Relaxed structures: Ti on InGaP2(110)

The contact is strained to fit the semiconductor's face, in one or more orientations, and the learned potential PET-MAD chose the terminations. DFT then relaxed each cell, with the semiconductor's middle held.

A periodic cell with two interfaces (Ga35In31P71Ti93), relaxed in r2SCAN:
230
Lattice="-8.0041 5.7136 0 -4.002 -11.4271 0 -2.8944 -2.6103 40.0729" pbc="T T T"
In -6.003 -8.57 0
P -8.004 -7.021 0
P -4.002 -7.021 0
In -10.005 -2.857 0
In -6.003 -2.857 0
In -2.001 -2.857 0
P -8.004 -1.308 0
P -4.002 -1.308 0
In -6.003 2.857 0
P -8.004 4.406 0
P -6.003 -10.119 2.001
Ga -12.006 -5.714 2.001
Ga -8.004 -5.714 2.001
Ga -4.002 -5.714 2.001
P -10.005 -4.406 2.001
P -6.003 -4.406 2.001
P -2.001 -4.406 2.001
Ga -8.004 0 2.001
Ga -4.002 0 2.001
P -6.003 1.308 2.001
In -6.003 -8.57 4.002
P -8.004 -7.021 4.002
P -4.002 -7.021 4.002
In -10.005 -2.857 4.002
In -6.003 -2.857 4.002
In -2.001 -2.857 4.002
P -8.004 -1.308 4.002
P -4.002 -1.308 4.002
In -6.003 2.857 4.002
P -8.004 4.406 4.002
P -6.003 -10.119 6.003
Ga -12.006 -5.714 6.003
Ga -8.004 -5.714 6.003
Ga -4.002 -5.714 6.003
P -10.005 -4.406 6.003
P -6.003 -4.406 6.003
P -2.001 -4.406 6.003
Ga -8.004 0 6.003
Ga -4.002 0 6.003
P -6.003 1.308 6.003
P -4.066 -7.219 7.773
P -7.937 -7.102 7.796
P -7.889 4.532 7.975
In -9.967 -2.897 8.061
P -4.126 -1.257 8.127
In -5.953 2.826 8.087
In -6.077 -8.89 8.175
In -1.866 -2.869 8.26
In -6.131 -3.573 8.354
P -7.851 -1.246 8.353
Ga -8.095 -5.538 9.486
Ga -4.599 -6.162 9.731
In -11.02 -5.082 9.83
Ga -8.239 0.439 10.035
Ti -5.772 -1.45 10.104
Ga -4.742 1.301 10.31
Ti -3.069 -0.852 10.376
Ti -8.599 -3.175 10.587
P -3.964 -3.153 10.722
Ga -6.969 3.231 10.73
Ti -5.74 -9.387 10.872
P -6.678 -7.055 10.948
Ti -6.065 -4.497 11.143
P -10.648 -1.988 11.17
Ti -9.595 2.568 11.344
Ti -3.169 -5.216 11.834
Ti -12.571 -6.068 11.88
Ti -9.105 -6.25 11.963
P -6.994 -2.194 12.235
Ti -6.794 0.367 12.371
Ti -4.582 -7.229 12.521
P -9.322 -8.907 12.553
Ti -10.895 -3.924 12.749
Ti -3.613 0.68 12.783
Ti -4.622 -2.494 12.95
P -2.408 -1.401 13.048
Ti -7.139 -7.89 13.146
Ti -9.217 -1.555 13.12
P -5.377 -9.625 13.224
P -9.159 0.925 13.195
Ti -7.624 2.935 13.349
P -5.185 -5.002 13.514
P -10.855 -6.211 13.705
Ti -7.484 -4.065 13.891
Ti -5.027 -11.522 14.748
Ti -6.564 -1.425 14.71
Ti -3.109 -5.752 14.781
Ti -2.078 -3.058 14.787
Ti -5.541 1.42 14.807
Ti -8.831 -7.238 14.853
Ti -4.067 -8.498 15.027
Ti -6.004 -6.406 15.434
Ti -3.776 -0.821 15.352
Ti -6.859 -9.441 15.464
Ti -8.204 0.682 15.452
Ti -10.107 -4.803 15.562
Ti -4.851 -3.611 15.575
Ti -9.289 -2.105 15.665
Ti -11.358 -7.876 15.803
Ti -7.12 -2.984 17.131
Ti -4.619 -10.109 17.241
Ti -8.067 -5.687 17.224
Ti -6.047 -0.049 17.24
Ti -9.073 -8.639 17.313
Ti -3.585 -7.084 17.265
Ti -2.516 -4.306 17.266
Ti -1.646 -1.445 17.307
Ti -6.392 -7.877 17.93
Ti -10.81 -6.396 18.041
Ti -5.252 -5.032 18.012
Ti -9.924 -3.581 18.016
Ti -4.38 -2.19 17.998
Ti -8.748 -0.746 18.034
Ti -7.366 -10.737 18.053
Ti -7.803 2.11 18.093
Ti -7.551 -4.296 19.535
Ti -4.189 -8.558 19.625
Ti -2.097 -2.832 19.708
Ti -5.002 -11.436 19.781
Ti -8.617 -7.262 19.754
Ti -6.561 -1.507 19.816
Ti -10.981 -0.004 19.838
Ti -5.577 1.354 19.846
Ti -5.892 -6.378 20.449
Ti -9.304 -2.264 20.387
Ti -11.379 -7.923 20.545
Ti -10.287 -4.854 20.547
Ti -4.749 -3.716 20.491
Ti -3.915 -0.734 20.547
Ti -8.344 0.756 20.514
Ti -6.823 -9.362 20.596
Ti -11.651 -1.68 21.841
Ti -7.055 -3.477 21.934
Ti -5.718 -12.72 22.128
Ga -8.179 -5.909 22.092
Ti -6.414 -0.049 22.318
Ti -10.409 1.703 22.318
Ti -9.089 -8.495 22.371
Ti -12.387 -4.303 22.432
Ti -9.153 -0.882 22.711
Ti -10.893 -6.372 22.838
Ti -7.431 -10.669 23.042
Ti -6.309 -7.924 23.043
Ti -4.714 -2.235 22.96
Ti -7.964 2.522 23.124
Ti -4.616 -5.159 23.152
Ti -9.459 -3.69 23.355
P -7.241 -1.957 23.788
Ti -11.742 -2.042 24.351
Ga -9.997 -9.963 24.477
P -10.4 0.211 24.483
P -5.441 -9.734 24.613
Ti -13.217 -6.623 24.723
Ti -8.293 -6.427 24.68
P -5.842 -6.333 24.959
Ti -6.385 -3.886 25.019
Ti -3.202 -3.198 25.019
P -3.577 -0.775 24.963
Ga -10.735 -7.594 25.157
Ti -11.084 -4.69 25.458
Ti -5.858 -1.027 25.519
Ti -9.139 -1.822 25.589
Ti -7.663 -9.845 25.727
P -8.645 -4.33 25.82
Ti -8.495 1.279 25.76
Ti -3.922 -5.648 26.399
Ti -5.573 -8.24 26.605
P -4.985 -2.979 26.8
P -11.177 -2.366 26.767
Ga -9.797 -10.401 27.163
In -8.627 -7.588 27.303
Ti -3.824 -0.84 27.515
In -12.762 -6.155 27.571
Ga -8.578 -0.407 27.834
In -10.41 2.149 27.821
P -6.657 -9.983 28.077
In -6.976 -4.158 28.117
P -7.657 1.888 28.13
P -5.581 -6.339 28.187
In -10.402 -4.489 28.284
P -8.918 -7.241 29.859
P -4.863 -1.177 29.861
P -8.835 -1.228 30.022
Ga -6.923 -8.635 30.116
P -4.955 -7.206 30.084
P -12.832 -6.906 30.087
Ga -10.767 -2.631 30.125
Ga -11.011 -8.371 30.194
Ga -6.835 -2.52 30.18
Ga -2.855 -2.483 30.173
In -8.9 -11.255 32.004
In -8.869 -5.544 31.952
In -4.899 -5.492 32.019
P -10.883 -9.679 32.131
In -12.834 -5.414 32.101
P -10.825 -3.903 32.121
P -6.892 -3.931 32.082
In -8.919 0.281 32.067
P -10.924 1.816 32.071
P -6.91 -9.726 32.178
Ga -10.899 -8.324 34.07
Ga -6.896 -8.324 34.07
P -12.9 -7.016 34.07
P -8.897 -7.016 34.07
P -4.895 -7.016 34.07
Ga -10.899 -2.61 34.07
Ga -6.896 -2.61 34.07
Ga -2.894 -2.61 34.07
P -8.897 -1.303 34.07
P -4.895 -1.303 34.07
In -8.897 -11.181 36.071
P -10.899 -9.632 36.071
P -6.896 -9.632 36.071
In -12.9 -5.467 36.071
In -8.897 -5.467 36.071
In -4.895 -5.467 36.071
P -10.899 -3.918 36.071
P -6.896 -3.918 36.071
In -8.897 0.247 36.071
P -10.899 1.796 36.071
Ga -10.899 -8.324 38.072
Ga -6.896 -8.324 38.072
P -12.9 -7.016 38.072
P -8.897 -7.016 38.072
P -4.895 -7.016 38.072
Ga -10.899 -2.61 38.072
Ga -6.896 -2.61 38.072
Ga -2.894 -2.61 38.072
P -8.897 -1.303 38.072
P -4.895 -1.303 38.072

A periodic cell with two interfaces (Ga26In24P57Ti72), relaxed in r2SCAN:
179
Lattice="4.002 5.7136 0 -12.0061 5.7136 0 2.0253 -0.2854 38.6438" pbc="T T T"
In -6.003 2.857 0
In -2.001 2.857 0
In 2.001 2.857 0
P -8.004 4.406 0
P -4.002 4.406 0
P 0 4.406 0
In -6.003 8.57 0
P -8.004 10.119 0
P -2.001 1.308 2.001
Ga -8.004 5.714 2.001
Ga -4.002 5.714 2.001
Ga 0 5.714 2.001
Ga 4.002 5.714 2.001
P -10.005 7.021 2.001
P -6.003 7.021 2.001
P -2.001 7.021 2.001
In -2.001 2.857 4.002
In 2.001 2.857 4.002
P -8.004 4.406 4.002
P -4.002 4.406 4.002
P 0 4.406 4.002
In -6.003 8.57 4.002
In -2.001 8.57 4.002
P -8.004 10.119 4.002
P -2.001 1.308 6.003
Ga -8.004 5.714 6.003
Ga -4.002 5.714 6.003
Ga 0 5.714 6.003
Ga 4.002 5.714 6.003
P -10.005 7.021 6.003
P -6.003 7.021 6.003
P -2.001 7.021 6.003
P -0.051 4.243 7.731
In 2.02 2.838 8.024
P -7.965 4.436 8.039
P -3.99 4.431 7.96
P -7.979 10.103 8.03
In -2.069 2.74 8.091
In -1.986 8.532 8.108
In -5.952 8.572 8.06
Ga -0.398 5.173 9.793
Ga -3.974 5.762 9.95
Ga 4.213 5.507 10.144
Ga -7.927 5.752 10.089
P -9.989 7.079 10.065
P -5.927 7.129 10.171
P -1.781 7.067 10.371
P 1.715 5.482 10.722
In -1.5 2.329 10.825
In -4.899 3.998 11.81
Ti -2.146 4.89 11.821
In 1.725 2.629 12.286
Ti -0.034 7.054 12.277
P -7.164 10.331 12.342
In -7.678 4.158 12.378
Ga -5.845 8.129 12.377
Ti 2.553 5.469 12.894
P -8.317 6.569 13.157
P -0.108 4.865 13.251
P -3.63 5.966 13.297
Ti -1.03 2.483 13.649
Ti -7.879 8.795 14.196
Ti -10.649 6.192 14.294
P -1.472 7.858 14.474
Ti -4.073 7.912 14.751
Ti -4.221 4.125 14.884
Ti -1.806 5.463 14.914
Ti 0.692 6.749 14.946
Ti 1.122 3.736 14.994
Ti -8.03 5.558 15.288
Ga 3.043 5.562 15.436
P -5.845 9.596 15.391
P -5.616 6.12 15.533
P -1.881 3.071 15.77
P -9.294 7.696 15.903
Ti 0.231 1.866 16.901
Ti -6.803 7.727 16.938
Ti -1.324 7.548 17.002
Ti -7.165 10.529 17.279
Ti -5.935 4.584 17.392
Ti -0.455 4.668 17.366
Ti -3.915 6.49 17.4
Ti -4.501 9.326 17.554
Ti -3.232 3.691 17.656
Ti 2.213 3.725 17.651
Ti 1.596 6.556 17.662
Ti -9.209 6.464 17.956
Ti -1.949 5.694 19.434
Ti -1.325 2.878 19.533
Ti 3.427 5.604 19.503
Ti -2.651 8.422 19.453
Ti -8.016 8.464 19.484
Ti -7.26 5.535 19.578
Ti -5.31 7.562 19.638
Ti 1.245 1.964 19.818
Ti -4.591 4.839 19.835
Ti 0.03 7.663 19.817
Ti -5.936 10.373 19.855
Ti 0.719 4.823 19.962
Ti 2.509 3.678 21.74
Ti -2.778 3.936 21.718
Ti -8.816 6.626 21.673
Ti 1.91 6.759 21.702
Ti -4.108 9.477 21.706
Ti -3.379 6.737 21.819
Ti -6.747 8.682 21.88
Ti -5.992 6.023 22.044
Ti -0.81 6.004 22.025
Ti -5.468 3.199 22.065
Ti 4.458 5.88 22.063
Ti -0.195 3.038 22.304
Ti -3.564 2.158 23.768
Ti 1.006 5.09 23.755
Ti -5.76 10.451 23.823
Ti 1.697 1.794 24.047
Ti -4.323 4.935 24.097
Ti -7.525 7.442 24.083
Ti -4.756 7.803 24.146
Ti -7.082 4.689 24.155
Ti 3.55 4.286 24.315
Ti -1.732 4.697 24.489
Ti -1.105 1.381 24.556
Ti -2.014 7.812 24.774
Ti 0.458 3.364 25.758
P -6.527 9.026 25.756
Ga -8.691 6.057 25.917
P 2.208 5.244 26.169
Ti -0.122 6.245 26.181
P -5.593 4.235 26.252
Ti -3.449 3.119 26.405
Ti 4.754 5.773 26.451
Ti -3.257 6.023 26.54
Ti -4.111 9.217 26.461
Ti -6.176 6.683 26.609
Ti 3.162 2.898 26.808
P -1.433 4.272 27.092
Ti -1.278 1.658 27.655
P 1.131 2.115 27.764
P -4.357 7.464 28.165
Ti -1.949 8.323 28.156
Ti 0.878 4.525 28.369
P 0.382 7.217 28.408
Ti -6.226 9.138 28.405
P -7.733 7.262 28.542
Ga -7.77 4.976 28.557
Ga 3.488 5.048 28.731
Ga -1.809 5.831 28.95
In -0.109 2.246 30.376
P -6.108 4.213 30.441
P -5.925 9.982 30.64
In -3.991 2.718 30.689
P 1.946 4.091 30.659
P -1.886 4.192 30.684
In -4.011 8.214 30.655
In -7.98 8.386 30.803
P 0.024 1.022 32.641
Ga -9.981 5.428 32.641
Ga -5.979 5.428 32.641
Ga -1.977 5.428 32.641
Ga 2.025 5.428 32.641
P -7.98 6.736 32.641
P -3.978 6.736 32.641
P 0.024 6.736 32.641
In -3.978 2.571 34.642
In 0.024 2.571 34.642
P -5.979 4.12 34.642
P -1.977 4.12 34.642
P 2.025 4.12 34.642
In -7.98 8.285 34.642
In -3.978 8.285 34.642
P -5.979 9.834 34.642
P 0.024 1.022 36.643
Ga -9.981 5.428 36.643
Ga -5.979 5.428 36.643
Ga -1.977 5.428 36.643
Ga 2.025 5.428 36.643
P -7.98 6.736 36.643
P -3.978 6.736 36.643
P 0.024 6.736 36.643

A periodic cell with two interfaces (Ga24In28P61Ti70), relaxed in r2SCAN:
183
Lattice="0 5.7136 0 -16.0081 0 0 -4.7517 -1.2298 40.1823" pbc="T T T"
In -14.007 2.857 0
In -10.005 2.857 0
In -6.003 2.857 0
In -2.001 2.857 0
P -12.006 4.406 0
P -8.004 4.406 0
P -4.002 4.406 0
P 0 4.406 0
Ga -16.008 0 2.001
Ga -12.006 0 2.001
Ga -8.004 0 2.001
Ga -4.002 0 2.001
P -14.007 1.308 2.001
P -10.005 1.308 2.001
P -6.003 1.308 2.001
P -2.001 1.308 2.001
In -14.007 2.857 4.002
In -10.005 2.857 4.002
In -6.003 2.857 4.002
In -2.001 2.857 4.002
P -16.008 4.406 4.002
P -12.006 4.406 4.002
P -8.004 4.406 4.002
P -4.002 4.406 4.002
Ga -16.008 0 6.003
Ga -12.006 0 6.003
Ga -8.004 0 6.003
Ga -4.002 0 6.003
P -14.007 1.308 6.003
P -10.005 1.308 6.003
P -6.003 1.308 6.003
P -2.001 1.308 6.003
In -6.042 2.944 7.913
P -3.969 4.37 7.914
P -15.955 4.429 7.974
P -8.041 4.487 7.969
In -1.935 2.842 8.068
P -11.916 4.257 8.071
In -9.832 2.664 8.186
In -13.976 2.753 8.168
Ga -8.338 0.689 9.361
Ga -4.764 5.207 9.941
Ga -16.028 0.027 9.997
P -6.12 1.436 9.966
Ga -12.251 5.283 10.215
P -13.992 1.258 10.338
P -1.688 1.726 10.344
In -9.69 -0.219 11.402
In -16.376 3.672 11.599
In -3.966 1.58 11.761
P -9.206 2.634 11.931
P -13.426 4.164 12.001
In -3.388 4.386 12.115
Ti -7.249 1.138 12.191
P -6.199 4.558 12.304
Ti -14.138 2.031 12.848
Ti -11.199 3.542 12.843
Ti -8.108 4.055 13.708
Ti -9.753 1.265 13.98
Ti -16.961 2.119 13.967
Ti -5.056 2.975 14.049
Ti -5.367 0.139 14.242
P -12.203 1.781 14.344
Ti -17.601 4.783 14.271
Ti -13.019 5.044 14.296
P -15.372 0.355 14.376
P -3.025 1.048 14.634
P -15.26 3.717 14.613
P -7.301 1.869 14.689
P -10.29 4.725 14.827
Ti -14.228 1.904 15.955
Ti -6.403 4.036 16.201
Ti -8.531 0.177 16.264
Ti -8.989 2.992 16.278
Ti -11.736 3.36 16.284
Ti -3.819 5.157 16.43
Ti -11.516 0.497 16.456
Ti -16.983 0.629 16.462
Ti -3.419 2.433 16.566
Ti -16.71 3.443 16.636
Ti -14.186 4.796 16.708
Ti -6.024 1.236 16.819
Ti -10.274 1.754 18.48
Ti -7.776 2.33 18.647
Ti -5.013 3.555 18.619
Ti -2.375 4.463 18.565
Ti -15.725 -0.475 18.738
Ti -15.052 2.306 18.683
Ti -7.212 -0.48 18.822
Ti -9.964 4.624 18.835
Ti -12.738 0.561 18.87
Ti -4.42 0.745 18.93
Ti -17.757 1.676 18.864
Ti -12.483 3.445 18.865
Ti -6.103 1.898 20.686
Ti -3.388 2.846 20.806
Ti -16.715 3.653 20.807
Ti -8.7 0.744 20.881
Ti -14.021 4.583 20.86
Ti -2.728 -0.018 21.002
Ti -10.877 2.608 21.05
Ti -16.111 0.851 21.126
Ti -8.317 3.67 21.051
Ti -11.448 -0.273 21.24
Ti -5.516 4.803 21.177
Ti -13.45 1.777 21.251
Ti -4.232 1.164 22.942
Ti -15.137 2.993 22.969
Ti -7.347 -0.272 23.129
Ti -6.455 2.76 23.243
Ti -14.675 0.24 23.349
Ti -9.151 1.926 23.322
Ti -3.817 3.984 23.255
Ti -17.235 4.953 23.337
Ti -17.646 2.064 23.375
Ti -12.645 3.793 23.622
Ti -9.898 4.74 23.606
Ti -11.9 0.848 23.809
Ti -5.347 -0.379 24.964
P -18.953 0.37 24.959
P -10.795 2.774 25.001
P -7.181 1.282 25.077
Ti -15.501 3.747 25.438
P -13.589 -0.266 25.459
Ti -4.923 2.364 25.617
Ti -18.307 3.591 25.582
Ti -16.454 0.821 25.665
Ti -7.989 3.54 25.792
Ti -9.473 0.833 25.896
Ti -12.985 2.079 26.125
Ti -11.384 4.714 26.323
P -5.746 4.21 27.027
P -16.88 4.748 27.256
Ti -3.493 -0.325 27.356
Ti -6.999 0.526 27.497
P -9.151 4.626 27.652
Ti -14.493 -0.766 27.853
P -8.736 2.254 27.865
In -15.056 2.138 28.114
In -11.193 1.246 28.226
In -17.907 2.143 28.163
P -12.457 3.542 28.22
In -4.822 2.207 28.597
P -18.736 -0.027 29.921
P -6.631 0.073 30.026
Ga -16.687 4.3 29.96
P -14.711 0.153 30.098
Ga -8.75 4.708 30.161
Ga -4.742 4.305 30.281
P -10.799 0.154 30.419
Ga -12.703 4.518 30.388
In -18.735 1.521 32.056
In -6.747 1.584 32.109
P -16.789 3.191 32.136
P -8.697 3.233 32.11
In -14.835 1.632 32.204
In -10.712 1.76 32.305
P -12.81 3.138 32.257
P -4.712 3.1 32.292
P -18.759 0.078 34.179
P -14.757 0.078 34.179
P -10.755 0.078 34.179
P -6.753 0.078 34.179
Ga -16.758 4.484 34.179
Ga -12.756 4.484 34.179
Ga -8.754 4.484 34.179
Ga -4.752 4.484 34.179
In -18.759 1.627 36.18
In -14.757 1.627 36.18
In -10.755 1.627 36.18
In -6.753 1.627 36.18
P -16.758 3.176 36.18
P -12.756 3.176 36.18
P -8.754 3.176 36.18
P -4.752 3.176 36.18
P -18.759 0.078 38.181
P -14.757 0.078 38.181
P -10.755 0.078 38.181
P -6.753 0.078 38.181
Ga -16.758 4.484 38.181
Ga -12.756 4.484 38.181
Ga -8.754 4.484 38.181
Ga -4.752 4.484 38.181

A periodic cell with two interfaces (Ga31In31P69Ti101), relaxed in r2SCAN:
232
Lattice="-8.0041 5.7136 0 -4.002 -11.4271 0 -2.3039 -5.0591 39.9647" pbc="T T T"
In -6.003 -8.57 0
P -8.004 -7.021 0
P -4.002 -7.021 0
In -10.005 -2.857 0
In -6.003 -2.857 0
In -2.001 -2.857 0
P -8.004 -1.308 0
P -4.002 -1.308 0
In -6.003 2.857 0
P -8.004 4.406 0
P -6.003 -10.119 2.001
Ga -12.006 -5.714 2.001
Ga -8.004 -5.714 2.001
Ga -4.002 -5.714 2.001
P -10.005 -4.406 2.001
P -6.003 -4.406 2.001
P -2.001 -4.406 2.001
Ga -8.004 0 2.001
Ga -4.002 0 2.001
P -6.003 1.308 2.001
In -6.003 -8.57 4.002
P -8.004 -7.021 4.002
P -4.002 -7.021 4.002
In -10.005 -2.857 4.002
In -6.003 -2.857 4.002
In -2.001 -2.857 4.002
P -8.004 -1.308 4.002
P -4.002 -1.308 4.002
In -6.003 2.857 4.002
P -8.004 4.406 4.002
P -6.003 -10.119 6.003
Ga -12.006 -5.714 6.003
Ga -8.004 -5.714 6.003
Ga -4.002 -5.714 6.003
P -10.005 -4.406 6.003
P -6.003 -4.406 6.003
P -2.001 -4.406 6.003
Ga -8.004 0 6.003
Ga -4.002 0 6.003
P -6.003 1.308 6.003
P -8.018 -7.114 7.911
P -4.006 -7.099 7.861
In -1.954 -2.783 7.943
P -7.974 -1.407 7.877
In -10.007 -2.905 8.048
In -5.931 -2.901 8.041
In -6.081 2.882 8.032
In -6.015 -8.654 8.125
P -12.026 -6.869 8.114
P -3.973 -1.287 8.082
Ga -3.998 -5.632 9.663
Ga -7.769 -0.135 9.798
Ga -8.087 -5.834 9.855
P -5.817 1.143 9.945
P -6.075 -4.545 9.969
P -2.212 -4.161 10.033
P -9.966 -4.423 10.115
Ga -4.106 -11.288 10.254
Ga -3.948 -0.747 10.465
P -5.829 -9.462 10.653
In -4.13 -7.409 11.531
Ti -8.22 -9.603 11.613
Ti -9.606 -0.229 11.599
P -8.494 -7.203 11.819
P -7.237 -1.438 11.979
In -9.236 -3.098 12.219
Ti -2.824 -3.056 12.154
In -12.06 -7.41 12.251
In -5.711 -3.656 12.342
In -6.955 1.247 12.409
Ti -6.231 -11.1 12.706
Ti -6.293 -8.266 13.072
Ti -4.741 -0.951 13.163
Ga -7.491 -5.685 13.283
Ti -10.198 -5.413 13.498
P -2.694 -5.251 13.564
P -4.317 -9.924 13.821
Ti -9.653 -8.011 13.971
Ti -3.086 -7.821 14.049
P -7.991 -9.947 14.182
P -2.417 -1.647 14.184
Ti -8.368 -0.849 14.189
Ti -8.871 2.026 14.227
Ti -5.126 -5.879 14.264
Ti -3.985 -3.359 14.749
Ti -12.353 -6.365 15.085
Ti -8.433 -3.969 15.114
Ti -6.226 0.596 15.202
P -5.827 -1.886 15.339
Ti -5.913 -9.458 15.6
Ti -7.284 -6.815 15.672
P -11.185 -8.483 15.842
Ti -3.546 -0.28 15.943
Ti -2.671 -5.5 15.959
P -9.781 -2.094 16.08
Ti -11.229 -4.077 16.204
Ti -9.852 -6.312 16.434
Ti -8.729 -8.985 16.596
Ti -4.61 -7.16 16.601
Ti -5.889 -4.333 16.585
Ti -1.881 -2.452 16.625
Ti -8.378 1.015 16.816
Ti -7.59 -1.565 16.945
Ti -4.855 -11.329 17.844
Ti -4.885 -1.843 17.847
Ti -8.882 -3.735 17.932
Ti -6.237 -8.629 18.188
Ti -11.5 -8.015 18.259
Ti -7.579 -6.14 18.291
Ti -3.544 -4.243 18.266
Ti -6.174 0.759 18.315
Ti -10.248 -1.201 18.368
Ti -7.513 -10.913 18.816
Ti -3.606 -9.083 19.219
Ti -8.88 -8.395 19.32
Ti -4.943 -6.413 19.252
Ti -10.187 -5.794 19.331
Ti -6.295 -3.854 19.251
Ti -2.333 -2.011 19.261
Ti -8.937 1.119 19.351
Ti -7.55 -1.4 19.56
Ti -5.626 -9.999 20.72
Ti -12.226 -6.745 20.705
Ti -5.388 -0.434 20.685
Ti -4.305 -2.996 20.834
Ti -10.894 -9.218 20.867
Ti -6.911 -7.422 20.888
Ti -2.891 -5.547 20.882
Ti -9.584 -2.406 20.882
Ti -8.22 -4.834 20.973
Ti -6.867 -12.213 21.737
Ti -4.25 -7.763 21.769
Ti -1.621 -3.289 21.814
Ti -8.27 -9.7 21.871
Ti -5.588 -5.239 21.964
Ti -10.863 -4.611 21.95
Ti -6.94 -2.618 22.012
Ti -8.021 -0.039 22.05
Ti -9.36 -7.074 22.202
Ti -11.664 -7.884 23.184
Ti -5.002 -11.212 23.315
Ti -6.288 -8.638 23.33
Ti -4.942 -1.639 23.313
Ti -10.228 -1.073 23.293
Ti -3.665 -4.287 23.558
Ti -10.174 -10.325 23.732
Ti -8.893 -3.56 23.665
Ti -7.499 -5.99 23.916
Ti -6.492 -13.613 24.433
Ti -3.521 -9.056 24.355
Ti -8.787 1.323 24.55
Ti -7.603 -11.043 24.611
Ti -4.752 -6.557 24.782
Ti -10.279 -5.913 24.75
Ti -6.274 -3.792 24.813
Ti -7.326 -1.226 24.794
Ti -8.599 -8.391 24.881
P -11.029 -8.425 25.501
Ti -4.807 -12.251 25.808
Ti -5.731 -9.328 25.78
Ti -9.971 -1.672 25.821
Ti -4.743 -1.931 26.06
Ti -3.028 -4.657 26.375
Ti -8.667 -4.381 26.483
Ti -10.048 -10.585 26.639
Ti -6.96 -6.993 26.587
P -8.506 0.086 26.673
Ti -4.12 -7.284 27.356
Ti -7.023 -11.086 27.478
Ti -12.563 -9.04 27.485
Ti -10.307 -7.069 27.509
Ti -11.71 -4.583 27.52
Ti -5.993 -4.591 27.481
Ti -7.331 -1.944 27.616
P -9.872 -2.694 28.043
P -5.049 -12.427 28.224
P -5.778 -8.862 28.189
P -8.968 -12.507 28.307
P -8.16 -6.049 28.506
Ti -6.95 -14.103 28.616
P -10.4 -9.245 28.744
Ti -8.123 -8.533 28.73
P -4.02 -5.229 28.663
Ti -9.654 -0.277 28.817
Ti -5.982 -6.71 29.592
Ga -7.475 -3.917 29.569
Ga -3.826 -8.88 29.745
Ga -6.976 -0.117 29.704
Ga -10.625 -5.506 29.787
P -12.94 -9.558 29.876
In -7.306 -10.684 30.305
Ga -3.13 -4.511 30.747
In -8.181 -8.042 31.713
In -8.238 -2.461 31.72
In -4.284 -2.32 31.844
P -10.291 -12.144 31.946
In -12.277 -8.006 31.875
P -10.256 -6.454 31.924
P -6.305 -6.229 31.954
P -10.276 -0.643 31.988
P -6.292 -12.145 32.082
In -4.323 -7.831 32.061
Ga -10.308 -10.773 33.962
Ga -6.306 -10.773 33.962
P -12.309 -9.465 33.962
P -8.307 -9.465 33.962
P -4.305 -9.465 33.962
Ga -10.308 -5.059 33.962
Ga -6.306 -5.059 33.962
Ga -2.304 -5.059 33.962
P -8.307 -3.751 33.962
P -4.305 -3.751 33.962
In -8.307 -13.629 35.963
P -10.308 -12.08 35.963
P -6.306 -12.08 35.963
In -12.309 -7.916 35.963
In -8.307 -7.916 35.963
In -4.305 -7.916 35.963
P -10.308 -6.367 35.963
P -6.306 -6.367 35.963
In -8.307 -2.202 35.963
P -10.308 -0.653 35.963
Ga -10.308 -10.773 37.964
Ga -6.306 -10.773 37.964
P -12.309 -9.465 37.964
P -8.307 -9.465 37.964
P -4.305 -9.465 37.964
Ga -10.308 -5.059 37.964
Ga -6.306 -5.059 37.964
Ga -2.304 -5.059 37.964
P -8.307 -3.751 37.964
P -4.305 -3.751 37.964
